Relaxed structures from a DFT study of a free-standing (010) film of 6 cation layers cut from monoclinic (P21/c) ZrO2; with 1 × (O replaced by 2 F) on each face per 27 Å² cell

They can include metastable forms, forms that only their symmetry keeps from distorting, and reference structures, such as a clean host or a free molecule. Many lattices were held, and may come from another functional. Learned potentials proposed many of the starting structures, and made any amorphous part.

A film (4 F, 22 O and 12 Zr atoms), relaxed in r2SCAN+rVV10:
38
Lattice="5.1297 0 0 0.84 5.2242 0 0 0 29.5" pbc="T T F"
F 3.226 2.524 6.985
O 3.285 5.19 7.156
F 0.773 3.376 7.262
Zr 1.724 1.537 8.068
Zr 4.172 3.847 8.328
O 4.991 1.668 8.899
O 2.732 2.776 9.504
O 2.31 0.185 9.615
O 5.459 4.353 9.93
Zr 3.942 1.119 10.582
Zr 2.072 4.147 11.047
O 0.51 0.843 11.665
O 3.236 2.523 12.051
O 3.667 5.133 12.208
O 0.935 3.459 12.607
Zr 1.688 1.52 13.228
Zr 4.32 3.717 13.658
O 5.045 1.754 14.264
O 2.322 0.111 14.731
O 2.742 2.723 14.769
O 5.465 4.367 15.236
Zr 3.9 1.105 15.842
Zr 2.108 4.132 16.272
O 0.515 0.847 16.893
O 3.248 2.521 17.292
O 3.656 5.135 17.449
O 0.93 3.456 17.835
Zr 1.652 1.535 18.453
Zr 4.362 3.731 18.918
O 5.039 1.741 19.57
O 2.73 2.798 19.885
O 2.313 0.165 19.996
O 5.411 4.28 20.601
Zr 3.752 1.236 21.172
Zr 2.144 4.149 21.432
F 0.354 0.765 22.238
O 2.866 2.579 22.344
F 3.647 5.137 22.515

A film (4 F, 22 O and 12 Zr atoms), relaxed in r2SCAN+rVV10:
38
Lattice="5.1297 0 0 0.84 5.2242 0 0 0 29.5" pbc="T T F"
F 3.235 2.529 6.984
O 3.296 5.194 7.155
F 0.784 3.381 7.264
Zr 1.734 1.54 8.068
Zr 4.181 3.851 8.328
O 5 1.67 8.897
O 2.743 2.779 9.505
O 2.321 0.188 9.614
O 5.468 4.355 9.932
Zr 3.952 1.122 10.583
Zr 2.081 4.152 11.048
O 0.524 0.851 11.662
O 3.246 2.527 12.053
O 3.679 5.136 12.205
O 0.949 3.468 12.616
Zr 1.7 1.522 13.23
Zr 4.325 3.718 13.657
O 5.051 1.751 14.255
O 2.336 0.11 14.725
O 2.754 2.723 14.778
O 5.471 4.363 15.244
Zr 3.919 1.102 15.842
Zr 2.109 4.141 16.275
O 0.55 0.864 16.872
O 3.263 2.525 17.301
O 3.677 5.134 17.441
O 0.961 3.467 17.863
Zr 1.69 1.535 18.47
Zr 4.325 3.688 18.888
O 5.032 1.695 19.481
O 2.325 0.104 19.97
O 2.763 2.742 19.983
O 5.435 4.272 20.543
Zr 3.94 1.119 21.16
Zr 2.126 4.286 21.434
O 0.472 0.781 22.105
F 2.967 2.602 22.446
F 3.765 5.086 22.516

A film (4 F, 22 O and 12 Zr atoms), relaxed in r2SCAN+rVV10:
38
Lattice="5.1297 0 0 0.84 5.2242 0 0 0 29.5" pbc="T T F"
F 3.318 2.478 6.987
F 3.367 5.219 7.057
O 0.868 3.397 7.403
Zr 1.68 1.675 8.071
Zr 4.333 3.733 8.343
O 4.987 1.658 8.957
O 2.317 0.13 9.519
O 2.719 2.716 9.535
O 5.424 4.306 10.026
Zr 3.88 1.076 10.615
Zr 2.083 4.149 11.033
O 0.519 0.859 11.636
O 3.232 2.524 12.063
O 3.659 5.138 12.199
O 0.948 3.482 12.638
Zr 1.665 1.528 13.229
Zr 4.31 3.713 13.657
O 5.021 1.746 14.247
O 2.312 0.107 14.716
O 2.732 2.719 14.784
O 5.441 4.358 15.254
Zr 3.89 1.101 15.844
Zr 2.085 4.14 16.271
O 0.529 0.87 16.863
O 3.239 2.526 17.302
O 3.652 5.136 17.437
O 0.939 3.472 17.864
Zr 1.663 1.537 18.467
Zr 4.301 3.689 18.886
O 5.005 1.695 19.475
O 2.299 0.105 19.966
O 2.737 2.742 19.981
O 5.408 4.271 20.543
Zr 3.914 1.121 21.157
Zr 2.101 4.287 21.43
O 0.448 0.785 22.098
F 2.942 2.604 22.443
F 3.739 5.089 22.513
